Relaxed structures: amorphous Sb9P6Te80S5

A learned potential made each cell by melting and quenching, and DFT then relaxed it at 0 K.

A cell of the glass, with its volume free (P6S5Sb8Te78), relaxed in r2SCAN+rVV10:
97
Lattice="15.0878 0 0 0 15.0878 0 0 0 15.0878" pbc="T T T"
Te 12.143 2.766 0.024
Te 4.104 7.548 0.352
Te 12.954 13.532 0.473
P 9.9 8.586 0.627
Te 9.918 12.806 0.845
Te 6.449 13.342 1.111
Te 6.793 5.025 1.225
Te 9.405 1.782 1.31
Te 3.69 10.183 1.262
Te 0.053 7.949 1.755
Te 7.785 8.448 2.04
S 0.212 11.534 2.037
Te 3.794 13.458 2.039
Te 3.179 3.793 2.102
Te 0.195 3.924 2.083
Te 9.412 4.4 2.091
P 11.427 8.204 2.237
P 12.186 10.263 2.214
Te 0.871 14.959 2.697
Sb 13.048 0.13 2.883
P 8.873 10.56 2.923
P 14.3 9.993 2.951
Te 12.674 3.927 3.499
Te 9.634 14.727 3.619
P 10.761 9.648 3.765
Te 3.13 6.05 3.877
Te 6.55 1.896 4.048
Te 3.529 9.271 3.968
S 12.879 13.251 4.364
Te 1.651 1.778 4.535
Te 3.473 12.056 4.701
Te 13.395 6.246 4.798
Te 5.461 14.419 4.802
S 14.592 10.036 4.932
Te 6.581 5.704 5.019
Te 9.421 5.684 5.21
Te 7.767 10.874 5.182
Sb 0.054 12.787 5.296
Te 9.218 1.626 5.533
Te 0.943 5.583 5.625
Te 9.936 12.501 5.552
Te 5.632 3.378 6.237
Te 12.019 1.194 6.304
Te 11.856 8.958 6.566
Te 0.32 0.505 6.688
Te 3.743 8.27 7.099
Te 6.629 8.124 7.253
Te 9.727 7.432 7.514
Te 6.167 14.293 7.497
Te 3.328 10.972 7.56
Sb 12.106 3.529 7.91
Te 14.184 12.061 7.953
Te 9.304 3.551 8.395
Te 0.486 9.654 8.387
Te 4.234 0.978 8.455
Te 6.904 10.664 8.529
Te 2.111 14.265 8.517
Te 15.041 5.957 8.625
Te 9.269 14.507 8.684
Te 1.96 3.778 8.865
Te 12.093 14.51 8.929
Te 13.126 8.332 9.033
Te 9.521 10.431 9.414
Te 5.592 4.488 9.537
Te 13.043 2.084 10.13
Sb 3.261 5.922 10.212
Te 8.833 1.631 10.341
Te 4.312 12.587 10.415
Te 7.471 6.237 10.632
Te 14.296 4.6 11.057
Te 5.098 8.528 11.415
Te 0.264 12.76 11.437
Te 12.479 12.819 11.465
Te 11.935 5.928 11.639
Te 9.559 8.712 11.645
Te 3.053 10.419 11.688
Te 9.215 12.711 11.753
S 1.15 1.484 11.984
Sb 3.395 2.426 12.334
Te 8.663 4.418 12.392
Te 5.063 14.33 12.455
Te 0.405 7.89 12.696
Te 2.908 5.17 12.943
Te 13.389 9.75 13.112
Te 12.536 0.393 13.605
Te 9.733 10.677 13.763
Te 6.254 8.408 13.925
Te 5.731 12.013 13.92
Te 1.281 13.192 13.937
Te 9.054 14.541 13.92
Te 6.672 3.499 14.023
Sb 12.983 7.041 14.059
Sb 0.718 0.983 14.359
Te 14.65 4.033 14.435
S 10.066 7.023 14.437
Te 3.517 1.497 15.053
Sb 0.869 10.034 15.054

A cell of the glass, with its volume free (P6S5Sb10Te81), relaxed in r2SCAN+rVV10:
102
Lattice="15.2533 0 0 0 15.2533 0 0 0 15.2533" pbc="T T T"
Te 14.838 6.257 0.042
Te 2.538 0.739 0.067
S 5.562 7.079 0.103
Sb 0.843 2.968 0.701
Te 6.496 0.25 0.783
Te 11.615 10.399 0.908
Te 1.266 13.666 0.957
Sb 6.022 4.976 1.506
Te 9.373 0.293 1.597
S 8.525 5.365 1.608
Te 2.583 8.893 1.565
Te 8.102 9.557 1.608
P 5.599 8.459 1.673
Te 5.18 13.145 1.744
Te 12.391 1.049 2.018
Te 12.079 4.088 2.117
Te 2.683 4.65 2.206
Sb 15.171 8.071 2.186
Te 11.561 12.548 2.745
Te 11.734 6.96 2.766
Te 5.768 2.075 2.948
Sb 8.617 7.047 3.395
S 5.873 7.245 3.376
Te 2.547 11.285 3.407
Te 15.222 1.653 3.55
Sb 9.668 3.103 3.59
Te 14.163 13.189 3.873
Te 0.809 6.041 4.075
Te 7.674 13.017 4.051
Te 3.48 15.194 4.101
Te 7.215 10.324 4.19
Sb 13.588 3.73 4.799
Te 14.666 10.615 4.814
Te 7.57 1.123 5.003
Te 11.573 1.626 5.143
Te 2.166 2.058 5.311
Te 3.263 9.326 5.426
Te 1.79 13.357 5.36
Te 10.092 13.124 5.511
Te 9.165 5.063 5.612
Te 11.99 6.694 5.607
Te 10.734 9.706 5.597
Te 5.88 5.227 6.2
Te 14.589 7.58 6.2
P 12.92 10.292 6.559
Te 5.411 1.43 6.863
Te 3.07 4.883 6.87
S 6.025 12.084 7.113
Te 6.326 7.691 7.231
P 12.473 12.304 7.405
Te 9.194 15.122 7.408
Te 14.955 3.364 7.584
Te 2.664 10.592 7.759
S 14.33 12.952 8.077
Te 14.23 0.368 8.158
Te 10.755 3.545 8.491
Te 6.712 3.178 8.623
Te 2.529 6.836 8.628
P 5.049 11.034 8.611
Te 9.36 10.924 8.66
Sb 6.732 14.106 8.7
Te 11.4 6.152 9.036
Te 14.318 5.823 9.083
Sb 2.147 14.15 9.134
Te 3.158 1.58 9.286
Te 8.281 7.269 9.336
P 11.68 11.573 9.335
P 12.267 9.406 9.461
Te 14.737 9.028 9.705
Te 4.296 12.745 10.393
Te 7.225 1.264 10.644
Te 8.301 12.634 10.618
Te 13.726 0.66 10.843
Te 11.089 2.061 10.819
Te 2.475 5.06 10.914
Te 0.218 11.606 11.052
Te 7.343 5.46 11.164
Te 4.593 1.454 11.634
Te 4.893 7.039 11.683
Te 1.094 14.355 11.72
Te 14.314 4.847 11.785
Te 5.908 9.696 11.845
Te 9.301 9.321 11.921
Te 12.072 9.225 11.96
Te 1.939 7.691 12.121
Te 11.716 4.608 12.655
Te 11.552 13.075 12.819
Te 1.505 10.515 13.323
Te 7.691 14.194 13.463
Te 2.731 3.78 13.756
Te 8.946 3.359 13.993
Sb 9.899 0.68 14.066
Te 6.156 3.59 14.143
Te 8.894 7.507 14.068
Te 5.889 10.706 14.392
Te 11.555 6.975 14.522
Te 13.862 13.613 14.486
Te 13.435 1.274 14.611
Te 9.688 12.099 14.597
Te 3.67 12.6 14.635
Sb 2.446 6.409 14.967
Te 14.328 10.608 14.991

A cell of the glass, with its volume free (P6S5Sb8Te78), relaxed in r2SCAN+rVV10:
97
Lattice="15.0688 0 0 0 15.0688 0 0 0 15.0688" pbc="T T T"
Te 10.14 1.007 0.066
Te 3.095 1.746 0.149
Te 0.957 11.906 0.214
Te 2.823 8.451 0.81
Te 7.442 6.712 1.006
Te 1.413 5.891 1.087
Te 4.743 11.934 1.058
Te 12.973 14.991 1.203
Sb 12.001 11.051 1.513
Te 14.08 3.279 1.6
S 10.982 7.54 1.791
Te 14.654 10.123 1.843
Te 0.604 14.226 1.794
Te 7.168 10.991 1.906
Te 8.86 13.201 1.919
Te 3.619 4.441 1.981
Te 10.2 3.555 2.471
Te 7.516 4.296 2.476
Te 4.523 7.97 2.932
Te 4.996 14.768 3.128
P 11.516 8.98 3.154
Te 13.546 5.564 3.413
Te 0.937 1.868 3.506
Te 11.918 13.258 3.731
S 2.969 11.425 4.035
Te 8.168 7.295 4.186
P 11.326 4.816 4.364
Te 14.638 12.919 4.43
Te 2.25 7.972 4.543
Te 9.457 9.676 4.465
Te 6.391 1.67 4.634
Te 3.022 3.826 4.748
Te 13.168 8.192 4.839
Sb 3.891 13.475 5.409
Te 8.708 14.965 5.614
Te 12.149 2.803 5.682
P 2.535 10.202 5.662
Te 6.259 11.834 5.721
Te 0.614 0.52 5.951
Te 4.79 5.709 6.007
Te 10.547 12.746 6.492
Te 8.835 6.186 6.818
Te 6.942 4.149 6.861
Te 4.761 9.798 6.965
Te 13.929 11.674 7.066
Te 5.049 0.779 7.247
Te 2.007 2.466 7.45
Sb 12.662 5.062 7.503
Te 9.951 1.911 7.67
Te 0.392 8.666 7.761
Te 11.03 8.57 8.036
Sb 7.113 13.754 7.98
Te 8.341 9.055 8.159
Te 1.305 12.946 8.191
Te 0.228 4.556 8.407
Te 2.823 7.477 8.459
Te 12.426 13.561 8.457
Te 9.01 11.61 9.286
Te 3.534 14.614 9.436
Te 11.072 3.875 9.593
Te 14.106 7.165 9.657
Te 5.116 12.333 9.783
Te 8.333 0.85 9.971
Te 8.011 4.638 10.416
Te 5.622 8.3 10.505
P 3.157 8.921 10.482
Te 14.259 2.447 10.738
Te 11.184 7.538 10.746
Te 14.919 13.41 10.651
Te 5.193 4.976 10.922
Te 10.506 14.633 11.104
Te 1.993 2.416 11.158
Te 5.117 2.165 11.502
Te 14.598 10.798 11.61
Te 7.368 11.766 11.616
Te 8.675 7.569 11.902
Te 11.78 10.591 12.103
S 2.635 7.739 12.198
Te 14.002 5.52 12.614
Sb 11.336 1.966 12.669
S 3.666 11.062 12.827
Te 13.92 0.627 12.909
Te 8.637 3.625 12.962
P 5.041 14.144 12.992
Sb 4.676 8.546 13.379
Te 1.888 3.762 13.547
Te 8.859 9.923 13.528
P 5.273 12.018 13.651
Te 2.598 14.528 13.652
Te 5.832 5.736 13.902
Te 12.274 12.765 14.023
Sb 9.492 13.479 14.142
Sb 6.035 2.424 14.156
Te 14.391 7.848 14.256
Te 12.367 4.4 14.542
S 6.295 14.947 14.454
Te 11.658 8.659 14.57

A cell of the glass, with its volume free (P6S5Sb10Te82), relaxed in r2SCAN+rVV10:
103
Lattice="15.3085 0 0 0 15.3085 0 0 0 15.3085" pbc="T T T"
Te 7.894 0.627 0.008
Te 14.415 9.371 0.133
S 13.07 3.826 0.224
Te 0.621 1.421 0.379
Te 10.784 7.212 0.528
Te 3.273 2.895 0.761
Te 5.609 7.539 0.845
Te 6.486 13.443 0.913
P 14.071 5.443 1.017
Te 1.89 14.143 0.968
Te 1.383 7.807 1.084
Sb 10.723 4.154 1.286
Te 5.605 10.72 1.658
Te 2.824 11.25 1.732
Te 11.662 11.134 2.516
Te 7.659 3.996 2.634
Te 4.526 1.438 2.749
Te 8.658 10.437 2.707
Te 12.11 8.072 2.802
Te 9.934 1.511 2.867
Te 14.674 1.802 2.967
Te 0.136 4.472 3.107
Te 11.095 14.049 3.142
Te 14.522 11.172 3.165
Sb 8.013 6.746 3.379
Te 0.265 13.632 3.451
Te 5.249 7.25 3.611
Sb 7.969 13.029 3.677
Te 3.075 12.539 4.348
Te 11.204 5.526 4.388
Te 1.863 8.268 4.575
Te 5.759 11.293 4.816
Te 2.821 1.893 4.921
Te 6.836 0.47 5.233
Sb 3.013 4.848 5.348
Te 10.756 2.769 5.371
Te 14.447 8.009 5.429
Te 7.262 3.366 5.524
Te 9.85 9.472 5.46
P 10.736 14.071 5.705
Te 13.404 1.581 5.761
Sb 14.136 5.113 5.885
S 9.01 12.902 6.008
Te 8.285 6.108 6.165
Te 12.409 12.336 6.397
Te 0.18 14.986 6.811
S 1.114 5.078 6.888
Te 4.744 0.826 7.016
Te 11.644 7.841 6.954
Te 2.908 9.052 7.053
Te 5.864 7.188 7.156
Te 3.141 13.455 7.359
Te 5.577 12.01 7.591
Te 4.316 4.936 7.894
Te 8.562 10.192 7.962
Te 1.354 11.091 8.011
P 13.819 13.572 8.061
Te 1.961 2.671 8.417
Te 11.056 3.227 8.558
Te 7.537 3.309 8.617
Te 9.127 1.019 8.785
Sb 13.528 1.747 8.921
Te 13.458 5.704 8.937
S 12.355 14.874 8.89
Sb 14.947 8.164 8.955
Sb 9.138 7.614 9.071
Te 12.421 9.767 9.051
Te 6.303 15.049 9.438
Te 9.869 12.854 10.14
P 5.748 2.121 10.157
Te 2.887 1.039 10.421
Te 1.995 6.688 10.538
Te 0.598 14.578 10.572
Te 6.927 6.942 10.739
Te 4.807 9.558 10.731
Te 7.488 11.451 10.753
Te 3.071 11.771 10.873
Te 0.336 4.397 11.049
Te 10.77 8.684 11.129
Te 0.21 8.634 11.68
Te 13.181 2.295 11.832
Te 13.766 11.59 11.871
S 6.603 2.425 12.014
Te 9.941 14.924 11.986
Te 10.422 5.391 12.543
Te 2.132 2.953 12.582
Sb 6.935 15.247 12.716
P 13.322 15.242 12.708
Te 3.834 5.794 12.959
Te 8.478 7.315 13.03
P 0.215 15.039 13.009
Te 4.27 8.591 13.338
Te 4.131 12.433 13.425
Te 7.25 12.2 13.619
Te 3.978 15.145 13.707
Te 11.79 11.242 13.759
Te 13.071 7.531 14.004
Te 9.493 3.31 14.149
Te 0.275 12.756 14.053
Sb 10.338 13.639 14.523
Te 0.839 5.623 14.838
Te 12.529 0.154 15.061
Te 5.589 4.85 15.149

A cell of the glass, with its volume free (P6S5Sb8Te78), relaxed in r2SCAN+rVV10:
97
Lattice="15.008 0 0 0 15.008 0 0 0 15.008" pbc="T T T"
Te 13.049 13.509 0.058
P 8.881 5.082 0.247
Te 12.715 6.883 0.235
Sb 1.07 4.164 0.614
Te 1.149 11.064 0.8
Te 3.718 5.24 1.096
Te 5.16 11.438 1.114
S 0.521 6.56 1.223
Te 8.065 11.03 1.343
Te 11.13 10.127 1.372
Te 13.998 0.424 1.89
Te 5.621 3.422 1.913
P 9.92 4.51 2.13
Te 6.267 7.537 2.207
Te 3.22 0.28 2.378
Te 3.987 9.108 2.41
Te 12.567 12.249 2.515
P 10.627 1.315 2.609
P 8.838 2.605 2.565
Te 12.518 4.195 2.809
Sb 0.995 13.685 3.084
P 9.822 14.301 3.287
S 9.195 5.804 3.537
Te 8.046 9.277 3.492
Te 7.333 14.525 3.506
Te 0.418 3.21 3.624
Te 14.474 9.193 3.623
Sb 0.246 6.365 3.688
Te 3.105 6.63 4.101
Te 5.832 4.19 4.637
Te 5.118 12.317 4.617
Te 11.709 2.094 4.761
Te 10.809 10.588 4.753
Te 2.511 11.313 4.869
Sb 8.639 3.548 4.988
Sb 11.715 7.952 5.144
S 1.116 0.035 5.172
Te 10.576 14.404 5.695
Te 4.95 1.609 6.007
Te 7.71 0.827 6.124
P 14.793 9.611 6.108
Te 1.479 3.513 6.198
Te 13.938 11.998 6.161
Te 2.917 7.826 6.702
Sb 1.587 13.219 6.787
Te 9.449 7.674 6.898
Te 12.683 4.602 7.03
Te 0.143 5.842 6.968
Te 4.758 13.865 7.018
S 13.239 8.539 7.062
Te 7.852 11.951 7.162
Te 6.044 9.79 7.26
Te 9.528 5.057 7.901
Te 6.567 5.539 8.104
Te 3.617 5.676 8.309
Te 10.166 11.189 8.395
Te 14.362 1.115 8.589
Te 8.815 2.015 8.956
Te 3.368 11.279 9.065
Te 12.401 14.27 9.282
Te 14.008 11.906 9.445
Te 12.8 3.339 9.509
Te 1.183 9.554 9.548
Te 2.922 2.284 9.558
Te 6.609 8.385 9.593
Te 4.661 0.077 9.937
Te 6.624 3.313 10.014
Te 11.243 8.097 10.257
Te 10.331 5.536 10.677
Te 2.912 7.28 10.872
Te 2.614 13.365 10.863
Te 7.722 13.655 10.903
Te 9.213 11.279 10.992
Te 13.883 7.861 11.071
Te 0.984 1.443 11.331
Te 5.413 10.199 11.598
Te 4.437 5.131 12.02
Te 14.906 11.99 12.163
Te 10.27 0.124 12.275
Te 6.924 6.333 12.343
Te 12.931 1.164 12.444
Sb 13.386 5.159 13.033
Te 6.901 2.313 13.167
S 0.804 5.078 13.237
Te 6.379 12.616 13.164
Sb 14.197 9.492 13.539
Te 2.675 2.065 13.623
Te 2.233 8.214 13.56
Te 11.591 10.768 13.688
Te 2.864 10.889 13.658
Te 9.552 3.125 13.804
Te 6.468 8.61 13.781
Te 10.019 7.135 14.406
Te 12.784 2.856 14.721
Te 3.533 14.699 14.73
Te 7.05 0.024 14.879
Te 9.901 14.266 14.897

A cell of the glass, with its volume free (P6S5Sb10Te82), relaxed in r2SCAN+rVV10:
103
Lattice="15.2265 0 0 0 15.2265 0 0 0 15.2265" pbc="T T T"
Sb 1.913 13.63 0.036
P 11.44 0.028 0.441
P 13.309 1.26 0.528
Te 4.283 12.047 0.479
Te 6.933 4.514 1.343
Te 2.981 0.899 1.414
Te 14.043 5.81 1.725
S 14.272 0.371 2.135
Te 0.89 3.792 2.14
S 10.673 0.178 2.337
Te 10.084 4.185 2.324
Te 3.171 5.583 2.355
Te 11.876 8.014 2.444
Te 13.683 10.34 2.463
Sb 5.633 14.46 2.546
Te 5.364 7.903 2.699
Te 0.936 8.427 2.844
Te 11.119 11.679 2.769
Te 7.646 12.387 2.759
Te 0.61 12.62 2.815
Te 7.975 6.567 2.885
Te 5.179 3.276 3.173
Te 12.654 4.104 3.462
Sb 12.534 14.45 3.795
Te 2.318 10.644 3.866
Te 7.175 1.256 3.959
Te 2.709 1.562 4.878
Te 4.189 13.741 5.001
Te 0.589 3.43 5.063
Te 6.422 11.307 5.084
Te 15.18 7.15 5.152
Te 12.235 7.722 5.179
Te 4.356 8.252 5.266
Te 2.693 5.87 5.386
Te 8.626 9.496 5.404
Te 10.777 11.218 5.559
Te 10.493 0.259 5.814
Te 14.91 14.89 5.966
Te 14.157 12.234 6.124
Te 9.776 5.889 6.261
Te 12.19 2.38 6.386
Te 7.292 4.491 6.402
Sb 6.029 0.183 6.647
Te 7.992 13.219 7.033
Te 4.147 2.826 7.246
Te 1.401 9.572 7.618
Te 13.274 5.711 7.766
Te 2.7 12.155 7.934
Te 8.195 2.316 7.955
Te 5.657 6.159 8.138
Te 5.03 10.333 8.132
Te 2.11 1.025 8.325
Sb 10.831 4.093 8.299
Te 1.954 6.334 8.428
Te 13.497 0.671 8.581
Sb 13.357 9.16 8.566
Te 7.302 8.267 8.695
Te 13.123 12.018 8.709
Te 9.641 14.77 8.868
Te 0.161 4.438 9.288
Te 4.723 14.294 9.253
Te 10.67 9.572 9.607
Sb 6.593 12.184 9.754
Te 4.534 3.796 10.051
Te 2.036 9.125 10.341
Te 0.333 14.767 10.292
P 10.54 7.228 10.588
Te 11.792 1.743 10.719
Te 2.253 2.366 10.764
Te 1.718 12.032 10.821
Te 8.146 4.757 10.881
Te 6.32 1.249 11.151
Te 14.482 8.452 11.154
Te 8.266 14.428 11.387
Te 5.02 7.295 11.712
P 8.793 6.939 11.909
Sb 7.047 9.214 11.895
S 5.264 11.328 11.856
P 12.129 7.298 12.083
Te 9.676 11.502 12.167
Te 13.85 2.584 12.356
S 12.212 5.294 12.394
Te 11.923 13.204 12.527
Te 0.789 5.732 12.577
Te 3.321 14.836 12.861
Te 7.634 2.981 13.07
Te 0.498 11.537 13.453
Sb 5.845 13.154 13.537
Te 14.399 0.203 13.675
Te 4.524 3.658 13.993
Te 11.317 8.606 14.084
Te 1.629 3.608 14.233
S 10.179 0.652 14.325
Te 2.336 9.51 14.302
Te 4.6 7.061 14.429
Sb 9.273 6.698 14.502
Te 0.302 7.601 14.545
P 4.422 1.164 14.613
Te 11.062 4.532 14.742
Te 8.352 11.812 14.718
Te 6.843 9.261 14.775
Te 6.819 0.626 15.153
Te 12.372 12.811 15.206
